Relaxed structures from a DFT study of Ru at the coincidence interface of Mo(001) with TiN(001)

They can include metastable forms and reference structures, such as a clean host or a free molecule. Learned potentials proposed many of the starting structures, and made any amorphous part.

A periodic cell (Mo73N36RuTi36), relaxed in r2SCAN with the first 26 atoms held:
146
Lattice="6.3013 6.3013 0 -6.3013 6.3013 0 -0.3913 -0.3913 23.6406" pbc="T T T"
Ti 0.128 2.231 19.224
N -2.032 6.373 19.151
Ti 2.118 4.221 19.257
N -4.114 4.291 19.339
Ti 0.077 6.375 19.267
Ti -2.03 8.482 19.267
Ti 2.101 8.51 19.252
Ti 0.106 10.506 19.252
Ti -2.035 4.213 19.351
N 0.045 4.298 19.352
N 4.235 4.281 19.358
N 2.178 6.338 19.358
Ti -4.191 6.37 19.351
Ti 4.269 6.372 19.354
N 0.043 8.448 19.354
N -4.107 8.45 19.352
N 0.029 0.049 19.465
N -2.054 2.132 19.465
Mo -3.588 4.816 21.495
Mo -0.289 4.812 21.5
Mo 2.977 5.08 21.509
Mo -3.592 8.115 21.5
Mo -0.277 8.128 21.508
Mo -0.518 1.585 21.584
Mo 3.044 7.966 21.555
Mo -0.438 11.449 21.555
Mo 0.068 2.169 0.993
Mo -3.088 5.316 0.982
Mo 0.055 5.32 0.975
Mo 3.194 5.295 0.984
Mo -3.081 8.457 0.977
Mo 0.048 8.451 0.976
Mo 3.19 8.467 0.998
Mo 0.064 11.594 0.997
Mo -1.52 3.741 2.532
Mo 1.634 3.734 2.524
Mo -4.662 6.881 2.531
Mo -1.518 6.884 2.514
Mo 1.624 6.881 2.531
Mo -1.52 10.026 2.531
Mo 1.63 10.032 2.541
Mo 4.781 6.881 2.579
Mo 0.058 2.159 4.122
Mo -3.094 5.307 4.138
Mo 0.056 5.316 4.133
Mo 3.205 5.305 4.139
Mo -3.086 8.457 4.135
Mo 0.055 8.457 4.147
Mo 3.198 8.458 4.143
Mo 0.057 11.599 4.142
Mo -1.528 3.74 5.676
Mo 1.641 3.741 5.675
Mo -4.663 6.873 5.675
Mo -1.52 6.882 5.708
Mo 1.634 6.881 5.71
Mo 4.771 6.871 5.692
Mo -1.52 10.036 5.71
Mo 1.631 10.032 5.713
Mo 0.057 2.157 7.195
Mo -3.092 5.307 7.288
Mo 3.207 5.304 7.285
Mo 0.058 5.351 7.292
Mo -3.05 8.458 7.291
Mo 0.054 8.455 7.293
Mo 3.164 8.457 7.291
Mo 0.058 11.565 7.292
Mo -1.397 3.614 8.74
Mo 1.514 3.613 8.743
Mo -4.788 7.002 8.74
Mo 4.903 7.002 8.745
Mo -1.593 6.81 8.884
Mo 1.707 6.806 8.878
Mo -1.595 10.108 8.881
Mo 1.71 10.107 8.878
Ru 0.06 8.461 10.088
Mo 0.057 2.152 10.556
Mo 0.062 5.695 10.624
Mo -2.711 8.462 10.621
Mo 2.822 8.457 10.624
Mo 0.059 11.224 10.623
Mo -2.175 4.383 10.991
Mo 2.288 4.391 10.994
Mo -4.017 6.227 10.993
Mo 4.132 6.231 11
Ti 0.059 8.461 12.476
N 0.059 6.355 12.809
N -2.048 8.461 12.807
N 2.164 8.458 12.823
N 0.056 10.566 12.823
N 0.055 2.156 12.886
Ti 0.057 0.114 12.969
Ti -1.987 2.158 12.97
Ti 2.101 2.161 12.972
Ti -4.201 4.201 13.008
Ti 0.06 4.201 12.971
N -2.044 4.262 13.014
N 2.161 4.262 13.023
N -4.142 6.358 13.014
Ti -1.984 6.417 12.994
Ti 2.104 6.417 13.009
N 4.258 6.359 13.027
Ti -1.986 10.506 13.007
Ti -2.038 4.252 15.041
Ti -4.151 6.364 15.041
N -2.046 6.358 15.039
Ti 0.06 6.391 15.041
Ti -2.011 8.464 15.041
N 0.06 8.462 15.041
N -2.055 2.159 15.084
Ti 0.058 2.16 15.117
N -4.14 4.264 15.068
N 0.056 4.273 15.072
Ti 2.153 4.254 15.06
N 4.258 4.265 15.069
N -6.243 6.349 15.085
N 2.163 6.361 15.07
Ti 4.266 6.367 15.06
N -4.13 8.459 15.071
Ti 2.128 8.463 15.065
Ti 0.058 10.531 15.065
Ti 0.041 0.057 17.246
Ti -2.046 2.143 17.246
N 0.056 2.16 17.188
N -2.044 4.249 17.204
Ti -4.126 4.278 17.176
Ti 0.039 4.281 17.197
N 2.159 4.261 17.182
Ti 4.26 4.288 17.196
N -4.155 6.36 17.204
Ti -2.049 6.355 17.183
N 0.065 6.364 17.179
Ti 2.183 6.363 17.195
N 4.263 6.366 17.224
Ti -4.124 8.442 17.196
Ti 0.046 8.45 17.2
N -2.04 8.47 17.178
N 2.159 8.463 17.181
N 0.059 10.563 17.181
Mo -1.912 6.493 22.95
Mo 1.241 3.344 22.993
Mo -1.909 3.367 23.03
Mo -5.038 6.495 23.029
Mo 1.222 6.497 22.992
Mo -1.906 9.627 22.991
Mo 1.232 9.635 23.002
Mo 4.384 6.487 23.178

A periodic cell (Mo73N36RuTi36), relaxed in r2SCAN with the first 26 atoms held:
146
Lattice="6.3013 6.3013 0 -6.3013 6.3013 0 -0.3913 -0.3913 23.6406" pbc="T T T"
Ti 0.128 2.231 19.224
N -2.032 6.373 19.151
Ti 2.118 4.221 19.257
N -4.114 4.291 19.339
Ti 0.077 6.375 19.267
Ti -2.03 8.482 19.267
Ti 2.101 8.51 19.252
Ti 0.106 10.506 19.252
Ti -2.035 4.213 19.351
N 0.045 4.298 19.352
N 4.235 4.281 19.358
N 2.178 6.338 19.358
Ti -4.191 6.37 19.351
Ti 4.269 6.372 19.354
N 0.043 8.448 19.354
N -4.107 8.45 19.352
N 0.029 0.049 19.465
N -2.054 2.132 19.465
Mo -3.588 4.816 21.495
Mo -0.289 4.812 21.5
Mo 2.977 5.08 21.509
Mo -3.592 8.115 21.5
Mo -0.277 8.128 21.508
Mo -0.518 1.585 21.584
Mo 3.044 7.966 21.555
Mo -0.438 11.449 21.555
Mo 0.068 2.171 0.993
Mo -3.088 5.318 0.98
Mo 0.055 5.322 0.975
Mo 3.194 5.298 0.981
Mo -3.081 8.46 0.977
Mo 0.049 8.454 0.977
Mo 3.191 8.469 0.998
Mo 0.064 11.597 0.998
Mo -1.521 3.743 2.531
Mo 1.633 3.737 2.524
Mo -4.663 6.884 2.531
Mo -1.519 6.886 2.514
Mo 1.624 6.884 2.529
Mo -1.52 10.029 2.53
Mo 1.631 10.035 2.541
Mo 4.779 6.882 2.58
Mo 0.056 2.161 4.122
Mo -3.093 5.312 4.137
Mo 0.056 5.319 4.133
Mo 3.206 5.309 4.136
Mo -3.087 8.462 4.134
Mo 0.056 8.461 4.144
Mo 3.199 8.463 4.142
Mo 0.057 11.603 4.142
Mo -1.527 3.742 5.675
Mo 1.636 3.741 5.675
Mo -4.665 6.877 5.673
Mo -1.521 6.885 5.7
Mo 1.637 6.883 5.699
Mo 4.773 6.877 5.696
Mo -1.522 10.042 5.7
Mo 1.635 10.04 5.709
Mo 0.055 2.159 7.201
Mo -3.084 5.32 7.287
Mo 3.206 5.307 7.284
Mo 0.059 5.352 7.293
Mo 3.185 8.448 7.296
Mo -3.053 8.464 7.292
Mo 0.056 8.461 7.269
Mo 0.045 11.59 7.298
Mo -1.393 3.61 8.739
Mo 1.522 3.626 8.745
Mo -4.794 7.01 8.737
Mo 4.879 6.982 8.81
Mo -1.609 6.797 8.889
Mo 1.728 6.785 8.877
Mo -1.619 10.131 8.879
Mo 1.733 10.136 8.86
Mo 0.073 8.476 9.998
Mo 0.105 2.204 10.546
Mo 0.065 5.674 10.639
Mo -2.739 8.469 10.632
Mo 2.82 8.501 10.627
Mo 0.098 11.227 10.624
Mo -2.188 4.366 11.002
Mo 2.324 4.429 10.981
Mo -4.037 6.215 11.002
Ru 4.127 6.233 11.041
Ti 0.057 8.46 12.555
N 0.058 6.346 12.822
N -2.059 8.462 12.819
N 2.173 8.458 12.841
N 0.054 10.577 12.841
N 0.052 2.154 12.877
Ti 0.035 0.109 12.97
Ti -1.994 2.139 12.972
Ti 2.1 2.169 12.972
Ti -4.205 4.199 13.005
Ti 0.065 4.201 12.971
N -2.043 4.258 13.02
N 2.168 4.271 13.019
N -4.146 6.362 13.02
Ti -1.985 6.419 12.99
Ti 2.123 6.423 12.994
Ti -1.981 10.527 12.992
N 4.255 6.358 13.061
Ti -2.041 4.255 15.046
Ti -4.149 6.363 15.045
N -2.045 6.36 15.035
Ti 0.059 6.385 15.038
Ti -2.019 8.465 15.038
N 0.059 8.463 15.024
N -2.054 2.161 15.082
Ti 0.059 2.163 15.115
N -4.141 4.263 15.07
N 0.057 4.273 15.071
Ti 2.156 4.258 15.061
N 4.261 4.263 15.061
N -6.243 6.351 15.083
N 2.16 6.365 15.062
Ti 4.263 6.364 15.084
N -4.132 8.461 15.071
Ti 2.132 8.464 15.069
Ti 0.058 10.536 15.068
Ti 0.042 0.057 17.242
Ti -2.047 2.144 17.243
N 0.056 2.16 17.189
N -2.044 4.25 17.205
Ti -4.125 4.28 17.179
Ti 0.039 4.283 17.194
N 2.159 4.262 17.183
Ti 4.259 4.287 17.201
N -4.155 6.361 17.206
Ti -2.049 6.356 17.182
N 0.066 6.365 17.177
Ti 2.182 6.362 17.199
N 4.262 6.366 17.226
Ti -4.122 8.443 17.194
Ti 0.045 8.449 17.196
N -2.04 8.471 17.177
N 2.159 8.463 17.183
N 0.059 10.563 17.183
Mo -1.913 6.493 22.949
Mo 1.241 3.344 22.993
Mo -1.91 3.368 23.028
Mo -5.038 6.496 23.027
Mo 1.222 6.497 22.989
Mo -1.908 9.628 22.99
Mo 1.232 9.636 23.003
Mo 4.384 6.488 23.178

A periodic cell (Mo73N36RuTi36), relaxed in r2SCAN with the first 26 atoms held:
146
Lattice="6.3013 6.3013 0 -6.3013 6.3013 0 -0.3913 -0.3913 23.6406" pbc="T T T"
Ti 0.128 2.231 19.224
N -2.032 6.373 19.151
Ti 2.118 4.221 19.257
N -4.114 4.291 19.339
Ti 0.077 6.375 19.267
Ti -2.03 8.482 19.267
Ti 2.101 8.51 19.252
Ti 0.106 10.506 19.252
Ti -2.035 4.213 19.351
N 0.045 4.298 19.352
N 4.235 4.281 19.358
N 2.178 6.338 19.358
Ti -4.191 6.37 19.351
Ti 4.269 6.372 19.354
N 0.043 8.448 19.354
N -4.107 8.45 19.352
N 0.029 0.049 19.465
N -2.054 2.132 19.465
Mo -3.588 4.816 21.495
Mo -0.289 4.812 21.5
Mo 2.977 5.08 21.509
Mo -3.592 8.115 21.5
Mo -0.277 8.128 21.508
Mo -0.518 1.585 21.584
Mo 3.044 7.966 21.555
Mo -0.438 11.449 21.555
Mo 0.065 2.168 0.992
Mo -3.091 5.315 0.981
Mo 0.051 5.32 0.976
Mo 3.191 5.294 0.98
Mo -3.084 8.455 0.978
Mo 0.045 8.45 0.977
Mo 3.187 8.466 1
Mo 0.061 11.593 0.999
Mo -1.525 3.74 2.529
Mo 1.629 3.732 2.52
Mo -4.666 6.878 2.53
Mo -1.523 6.881 2.514
Mo 1.619 6.88 2.529
Mo -1.524 10.024 2.528
Mo 1.626 10.03 2.538
Mo 4.775 6.878 2.584
Mo 0.05 2.155 4.12
Mo -3.1 5.305 4.14
Mo 0.05 5.313 4.134
Mo 3.199 5.302 4.136
Mo -3.094 8.454 4.136
Mo 0.048 8.453 4.147
Mo 3.191 8.454 4.148
Mo 0.049 11.596 4.148
Mo -1.533 3.731 5.676
Mo 1.629 3.734 5.659
Mo -4.675 6.871 5.674
Mo -1.532 6.873 5.706
Mo 1.628 6.872 5.703
Mo 4.762 6.866 5.702
Mo -1.533 10.033 5.703
Mo 1.625 10.031 5.699
Mo 0.059 2.163 7.177
Mo -3.113 5.291 7.303
Mo 0.039 5.329 7.303
Mo 3.181 5.282 7.274
Mo -3.076 8.443 7.302
Mo 3.163 8.428 7.301
Mo 0.047 8.452 7.274
Mo 0.023 11.568 7.303
Mo -1.411 3.552 8.745
Mo -4.853 6.992 8.744
Ru 4.895 7.001 8.724
Mo 1.503 3.606 8.752
Mo -1.629 6.778 8.882
Mo 1.741 6.779 8.881
Mo -1.625 10.144 8.883
Mo 1.713 10.116 8.868
Mo 0.041 8.444 9.979
Mo 0.087 2.186 10.59
Mo 0.056 5.637 10.593
Mo -2.776 8.459 10.587
Mo 2.799 8.458 10.657
Mo 0.056 11.202 10.657
Mo -2.183 4.374 10.993
Mo 2.319 4.426 10.997
Mo -4.03 6.22 10.994
Mo 4.171 6.273 10.983
Ti 0.069 8.471 12.542
N 0.063 6.353 12.818
N -2.051 8.466 12.815
N 2.173 8.465 12.837
N 0.061 10.576 12.838
N 0.065 2.168 12.893
Ti 0.063 0.122 12.983
Ti -1.981 2.167 12.984
Ti 2.113 2.172 12.971
Ti -4.195 4.208 13.01
Ti 0.069 4.214 12.971
N -2.041 4.268 13.015
N 2.17 4.273 13.025
N -4.137 6.364 13.015
Ti -1.976 6.428 12.981
Ti 2.107 6.42 12.995
N 4.265 6.367 13.016
Ti -1.984 10.51 12.993
Ti -2.034 4.261 15.044
Ti -4.143 6.369 15.044
N -2.041 6.364 15.034
Ti 0.063 6.391 15.045
Ti -2.012 8.468 15.045
N 0.063 8.466 15.026
N -2.05 2.164 15.087
Ti 0.064 2.167 15.113
N -4.137 4.268 15.069
N 0.062 4.278 15.072
Ti 2.161 4.263 15.062
N 4.263 4.269 15.064
N -6.239 6.355 15.088
N 2.165 6.366 15.065
Ti 4.267 6.369 15.058
N -4.126 8.465 15.071
Ti 2.135 8.466 15.063
Ti 0.06 10.539 15.062
Ti 0.043 0.059 17.242
Ti -2.044 2.146 17.242
N 0.059 2.162 17.187
Ti -4.124 4.281 17.178
N -2.042 4.252 17.205
Ti 0.041 4.284 17.197
N 2.161 4.264 17.182
Ti 4.262 4.29 17.198
N -4.153 6.363 17.206
Ti -2.047 6.358 17.182
N 0.067 6.367 17.179
Ti 2.186 6.366 17.197
N 4.264 6.368 17.223
Ti -4.122 8.445 17.196
N -2.038 8.473 17.179
Ti 0.047 8.452 17.198
N 2.161 8.465 17.181
N 0.061 10.565 17.18
Mo -1.914 6.491 22.948
Mo 1.239 3.343 22.991
Mo -1.911 3.366 23.028
Mo -5.04 6.494 23.027
Mo 1.221 6.496 22.989
Mo -1.909 9.627 22.989
Mo 1.231 9.635 23.001
Mo 4.382 6.486 23.179

A periodic cell (Mo73N36RuTi36), relaxed in r2SCAN with the first 26 atoms held:
146
Lattice="6.3013 6.3013 0 -6.3013 6.3013 0 -0.3913 -0.3913 23.6406" pbc="T T T"
Ti 0.128 2.231 19.224
N -2.032 6.373 19.151
Ti 2.118 4.221 19.257
N -4.114 4.291 19.339
Ti 0.077 6.375 19.267
Ti -2.03 8.482 19.267
Ti 2.101 8.51 19.252
Ti 0.106 10.506 19.252
Ti -2.035 4.213 19.351
N 0.045 4.298 19.352
N 4.235 4.281 19.358
N 2.178 6.338 19.358
Ti -4.191 6.37 19.351
Ti 4.269 6.372 19.354
N 0.043 8.448 19.354
N -4.107 8.45 19.352
N 0.029 0.049 19.465
N -2.054 2.132 19.465
Mo -3.588 4.816 21.495
Mo -0.289 4.812 21.5
Mo 2.977 5.08 21.509
Mo -3.592 8.115 21.5
Mo -0.277 8.128 21.508
Mo -0.518 1.585 21.584
Mo 3.044 7.966 21.555
Mo -0.438 11.449 21.555
Mo 0.068 2.171 0.993
Mo -3.088 5.318 0.981
Mo 0.055 5.32 0.976
Mo 3.194 5.297 0.982
Mo -3.082 8.459 0.978
Mo 0.048 8.452 0.977
Mo 3.19 8.469 0.998
Mo 0.064 11.596 0.998
Mo -1.519 3.744 2.531
Mo 1.635 3.737 2.525
Mo -4.662 6.884 2.531
Mo -1.518 6.886 2.514
Mo 1.624 6.884 2.531
Mo -1.52 10.028 2.53
Mo 1.631 10.034 2.541
Mo 4.781 6.884 2.579
Mo 0.059 2.163 4.123
Mo -3.095 5.309 4.138
Mo 0.055 5.318 4.133
Mo 3.205 5.307 4.137
Mo -3.087 8.459 4.135
Mo 0.054 8.459 4.145
Mo 3.199 8.46 4.142
Mo 0.056 11.602 4.142
Mo -1.525 3.743 5.675
Mo 1.639 3.743 5.678
Mo -4.662 6.878 5.673
Mo -1.523 6.881 5.704
Mo 1.636 6.881 5.7
Mo 4.777 6.879 5.693
Mo -1.523 10.04 5.701
Mo 1.632 10.036 5.706
Mo 0.06 2.163 7.202
Mo -3.099 5.303 7.288
Mo 0.07 5.334 7.298
Mo 3.208 5.309 7.286
Mo -3.07 8.474 7.298
Mo 0.052 8.457 7.269
Mo 3.167 8.459 7.292
Mo 0.056 11.571 7.294
Mo -1.389 3.614 8.739
Mo -4.791 7.013 8.737
Mo 4.894 6.998 8.748
Mo 1.54 3.642 8.806
Mo -1.616 6.791 8.867
Mo 1.733 6.789 8.878
Mo -1.613 10.134 8.881
Mo 1.727 10.129 8.885
Mo 0.051 8.452 9.996
Mo 0.011 2.109 10.549
Mo 0.024 5.701 10.627
Mo -2.719 8.428 10.616
Mo 2.852 8.457 10.638
Mo 0.055 11.254 10.637
Mo -2.152 4.403 11.001
Ru 2.293 4.401 11.04
Mo 4.096 6.199 10.987
Mo -4.004 6.25 11.002
Ti 0.064 8.468 12.555
N 0.061 6.349 12.827
N -2.056 8.466 12.823
N 2.176 8.462 12.834
N 0.058 10.579 12.834
N 0.059 2.162 12.877
Ti 0.052 0.117 12.969
Ti -1.986 2.156 12.969
Ti 2.109 2.184 12.974
Ti -4.199 4.204 13.003
Ti 0.081 4.211 12.974
N -2.04 4.262 13.019
N -4.143 6.365 13.02
Ti -1.98 6.425 12.989
Ti 2.099 6.401 12.994
N 4.252 6.355 13.024
Ti -2.004 10.502 12.992
N 2.165 4.268 13.056
Ti -2.039 4.257 15.044
Ti -4.147 6.364 15.044
N -2.044 6.361 15.039
Ti 0.06 6.388 15.043
Ti -2.016 8.465 15.044
N 0.061 8.465 15.022
N -2.053 2.16 15.084
Ti 0.057 2.161 15.115
N -4.141 4.264 15.064
N 0.056 4.274 15.07
Ti 2.157 4.26 15.082
N 4.261 4.263 15.061
N -6.244 6.352 15.085
N 2.16 6.365 15.062
Ti 4.262 6.364 15.062
N -4.13 8.46 15.069
Ti 2.135 8.465 15.064
Ti 0.059 10.539 15.063
Ti 0.04 0.057 17.243
Ti -2.047 2.143 17.243
N 0.057 2.161 17.189
N -2.044 4.249 17.205
Ti -4.126 4.279 17.177
Ti 0.037 4.283 17.194
N 2.16 4.263 17.184
Ti 4.263 4.29 17.2
N -4.155 6.361 17.206
Ti -2.049 6.356 17.184
N 0.065 6.365 17.181
Ti 2.185 6.366 17.199
N 4.263 6.367 17.224
Ti -4.123 8.441 17.194
Ti 0.046 8.45 17.196
N -2.039 8.471 17.18
N 2.159 8.464 17.18
N 0.059 10.563 17.18
Mo -1.913 6.493 22.95
Mo 1.241 3.345 22.993
Mo -1.91 3.368 23.028
Mo -5.038 6.496 23.027
Mo 1.223 6.497 22.99
Mo -1.907 9.628 22.99
Mo 1.232 9.637 23.002
Mo 4.383 6.487 23.179

A periodic cell (Mo73N36RuTi36), relaxed in r2SCAN with the first 26 atoms held:
146
Lattice="6.3013 6.3013 0 -6.3013 6.3013 0 -0.3913 -0.3913 23.6406" pbc="T T T"
Ti 0.128 2.231 19.224
N -2.032 6.373 19.151
Ti 2.118 4.221 19.257
N -4.114 4.291 19.339
Ti 0.077 6.375 19.267
Ti -2.03 8.482 19.267
Ti 2.101 8.51 19.252
Ti 0.106 10.506 19.252
Ti -2.035 4.213 19.351
N 0.045 4.298 19.352
N 4.235 4.281 19.358
N 2.178 6.338 19.358
Ti -4.191 6.37 19.351
Ti 4.269 6.372 19.354
N 0.043 8.448 19.354
N -4.107 8.45 19.352
N 0.029 0.049 19.465
N -2.054 2.132 19.465
Mo -3.588 4.816 21.495
Mo -0.289 4.812 21.5
Mo 2.977 5.08 21.509
Mo -3.592 8.115 21.5
Mo -0.277 8.128 21.508
Mo -0.518 1.585 21.584
Mo 3.044 7.966 21.555
Mo -0.438 11.449 21.555
Mo 0.068 2.172 0.993
Mo -3.088 5.319 0.98
Mo 0.055 5.322 0.975
Mo 3.194 5.298 0.983
Mo -3.082 8.459 0.977
Mo 0.048 8.454 0.977
Mo 3.191 8.469 0.998
Mo 0.065 11.597 0.998
Mo -1.52 3.745 2.532
Mo 1.634 3.736 2.523
Mo -4.661 6.883 2.533
Mo -1.517 6.888 2.513
Mo 1.625 6.884 2.531
Mo -1.521 10.03 2.531
Mo 1.63 10.034 2.539
Mo 4.782 6.884 2.579
Mo 0.059 2.161 4.123
Mo -3.095 5.312 4.136
Mo 0.055 5.32 4.133
Mo 3.204 5.31 4.138
Mo -3.087 8.462 4.135
Mo 0.054 8.462 4.146
Mo 3.198 8.463 4.142
Mo 0.056 11.604 4.142
Mo -1.521 3.739 5.678
Mo 1.642 3.744 5.672
Mo -4.665 6.879 5.679
Mo -1.524 6.883 5.697
Mo 1.634 6.885 5.702
Mo 4.773 6.875 5.691
Mo -1.523 10.042 5.705
Mo 1.634 10.04 5.703
Mo 0.06 2.159 7.202
Mo -3.092 5.311 7.289
Mo 3.199 5.317 7.284
Mo 0.055 5.353 7.293
Mo -3.07 8.449 7.297
Mo 0.053 8.462 7.271
Mo 3.167 8.464 7.292
Mo 0.07 11.59 7.298
Mo -1.406 3.628 8.742
Mo 1.51 3.609 8.74
Mo 4.911 7.01 8.745
Mo -4.764 6.983 8.806
Mo -1.611 6.792 8.882
Mo 1.726 6.792 8.884
Mo -1.618 10.134 8.86
Mo 1.735 10.134 8.875
Mo 0.056 8.477 10
Mo 0.008 2.204 10.546
Mo 0.058 5.674 10.638
Mo -2.704 8.506 10.63
Mo 2.853 8.465 10.633
Mo 0.014 11.214 10.632
Mo -2.21 4.423 10.979
Mo 2.302 4.372 11.004
Ru -4.013 6.227 11.033
Mo 4.152 6.215 11.009
Ti 0.063 8.46 12.554
N 0.059 6.346 12.821
N -2.056 8.46 12.825
N 2.175 8.459 12.835
N 0.058 10.575 12.843
N 0.058 2.154 12.876
Ti 0.078 0.11 12.97
Ti 2.107 2.143 12.975
Ti -1.987 2.165 12.968
Ti -4.206 4.222 12.993
Ti 0.054 4.202 12.972
N -2.051 4.27 13.01
N 2.159 4.26 13.029
N -4.14 6.356 13.046
Ti -2.004 6.423 12.982
Ti 2.104 6.419 13.003
N 4.262 6.362 13.033
Ti -1.983 10.503 13.005
Ti -2.043 4.257 15.043
N -2.043 6.362 15.031
Ti 0.061 6.386 15.038
Ti -2.016 8.465 15.044
N 0.061 8.463 15.025
N -2.053 2.161 15.083
Ti 0.057 2.162 15.115
N -4.142 4.262 15.06
N 0.056 4.273 15.071
Ti 2.155 4.256 15.064
N 4.26 4.265 15.071
N -6.244 6.351 15.082
Ti -4.147 6.362 15.062
N 2.162 6.363 15.065
Ti 4.264 6.365 15.064
N -4.131 8.461 15.069
Ti 2.134 8.464 15.065
Ti 0.058 10.536 15.068
Ti 0.039 0.058 17.243
Ti -2.047 2.144 17.242
N 0.056 2.16 17.189
Ti -4.123 4.277 17.181
N -2.044 4.25 17.205
Ti 0.037 4.282 17.194
N 2.158 4.263 17.184
Ti 4.259 4.288 17.198
N -4.154 6.36 17.205
Ti -2.047 6.355 17.185
N 0.065 6.365 17.177
Ti 2.183 6.364 17.194
N 4.262 6.367 17.225
Ti -4.123 8.444 17.193
Ti 0.046 8.45 17.197
N -2.039 8.471 17.18
N 2.159 8.464 17.18
N 0.059 10.563 17.183
Mo -1.913 6.492 22.948
Mo 1.242 3.345 22.992
Mo -1.909 3.367 23.03
Mo -5.038 6.496 23.029
Mo 1.222 6.498 22.991
Mo -1.907 9.627 22.992
Mo 1.233 9.637 23.001
Mo 4.383 6.486 23.178

A periodic cell (Mo73N36RuTi36), relaxed in r2SCAN with the first 26 atoms held:
146
Lattice="6.3013 6.3013 0 -6.3013 6.3013 0 -0.3913 -0.3913 23.6406" pbc="T T T"
Ti 0.128 2.231 19.224
N -2.032 6.373 19.151
Ti 2.118 4.221 19.257
N -4.114 4.291 19.339
Ti 0.077 6.375 19.267
Ti -2.03 8.482 19.267
Ti 2.101 8.51 19.252
Ti 0.106 10.506 19.252
Ti -2.035 4.213 19.351
N 0.045 4.298 19.352
N 4.235 4.281 19.358
N 2.178 6.338 19.358
Ti -4.191 6.37 19.351
Ti 4.269 6.372 19.354
N 0.043 8.448 19.354
N -4.107 8.45 19.352
N 0.029 0.049 19.465
N -2.054 2.132 19.465
Mo -3.588 4.816 21.495
Mo -0.289 4.812 21.5
Mo 2.977 5.08 21.509
Mo -3.592 8.115 21.5
Mo -0.277 8.128 21.508
Mo -0.518 1.585 21.584
Mo 3.044 7.966 21.555
Mo -0.438 11.449 21.555
Mo 0.073 2.176 0.991
Mo -3.082 5.323 0.982
Mo 0.061 5.326 0.977
Mo 3.199 5.302 0.981
Mo -3.077 8.464 0.979
Mo 0.053 8.458 0.977
Mo 3.195 8.475 0.999
Mo 0.07 11.6 0.999
Mo 1.642 3.745 2.529
Mo -1.514 3.753 2.529
Mo -4.654 6.89 2.529
Mo -1.51 6.894 2.511
Mo 1.631 6.892 2.529
Mo -1.512 10.036 2.529
Mo 1.638 10.043 2.54
Mo 4.789 6.892 2.576
Mo 0.069 2.173 4.12
Mo -3.085 5.319 4.14
Mo 0.066 5.33 4.139
Mo 3.215 5.318 4.136
Mo -3.076 8.472 4.14
Mo 0.066 8.472 4.147
Mo 3.209 8.472 4.144
Mo 0.067 11.613 4.144
Mo -1.511 3.754 5.675
Mo 1.653 3.758 5.683
Mo -4.653 6.893 5.674
Mo -1.51 6.895 5.693
Mo 1.652 6.894 5.703
Mo 4.787 6.891 5.677
Mo -1.51 10.056 5.704
Mo 1.647 10.052 5.711
Mo 0.06 2.164 7.177
Mo -3.066 5.337 7.302
Mo 3.238 5.338 7.274
Mo 0.095 5.361 7.302
Mo -3.045 8.499 7.301
Mo 0.067 8.472 7.275
Mo 3.195 8.484 7.301
Mo 0.081 11.6 7.302
Mo -1.328 3.637 8.745
Ru 1.523 3.628 8.721
Mo -4.768 7.076 8.743
Mo 4.918 7.021 8.755
Mo -1.589 6.816 8.873
Mo 1.741 6.781 8.882
Mo -1.624 10.146 8.884
Mo 1.752 10.155 8.876
Mo 0.09 8.493 9.981
Mo 0.03 2.13 10.591
Mo 2.894 8.469 10.585
Mo 0.066 11.3 10.582
Mo 0.066 5.73 10.663
Mo -2.684 8.469 10.657
Mo -2.159 4.4 10.993
Mo 2.249 4.353 10.979
Mo -4.005 6.246 10.994
Mo 4.1 6.203 11.001
Ti 0.052 8.455 12.543
N 0.055 6.35 12.824
N -2.055 8.459 12.822
N 2.169 8.457 12.832
N 0.053 10.573 12.833
N 0.046 2.149 12.894
Ti 0.049 0.105 12.967
Ti -1.999 2.153 12.968
Ti 2.096 2.158 12.987
Ti -4.209 4.195 12.992
Ti 0.054 4.198 12.986
N -2.048 4.261 13.015
N 2.156 4.259 13.011
N -4.144 6.356 13.015
Ti -1.99 6.415 12.997
Ti 2.104 6.419 12.995
N 4.25 6.352 13.028
Ti -1.986 10.507 12.993
Ti -2.045 4.25 15.044
Ti -4.154 6.358 15.044
N -2.048 6.357 15.04
Ti 0.059 6.386 15.037
Ti -2.018 8.465 15.037
N 0.058 8.462 15.027
N -2.057 2.156 15.084
Ti 0.053 2.157 15.113
N -4.144 4.261 15.062
N 0.053 4.27 15.075
Ti 2.152 4.254 15.057
N 4.257 4.263 15.064
N -6.248 6.347 15.085
N 2.159 6.36 15.065
Ti 4.259 6.361 15.061
N -4.134 8.457 15.075
Ti 2.13 8.463 15.072
Ti 0.056 10.534 15.072
Ti 0.039 0.056 17.247
Ti -2.048 2.142 17.246
N 0.055 2.159 17.187
N -2.046 4.248 17.206
Ti -4.128 4.277 17.177
Ti 0.037 4.281 17.193
N 2.158 4.261 17.181
Ti 4.258 4.286 17.198
N -4.157 6.359 17.206
Ti -2.051 6.354 17.183
N 0.064 6.364 17.178
Ti 2.182 6.362 17.197
N 4.261 6.365 17.224
Ti -4.125 8.441 17.193
Ti 0.044 8.449 17.198
N -2.041 8.469 17.177
N 2.157 8.462 17.182
N 0.057 10.561 17.182
Mo -1.911 6.495 22.948
Mo 1.244 3.348 22.992
Mo -1.907 3.369 23.028
Mo -5.036 6.498 23.027
Mo 1.225 6.5 22.989
Mo -1.904 9.63 22.99
Mo 1.235 9.639 23.001
Mo 4.386 6.49 23.177
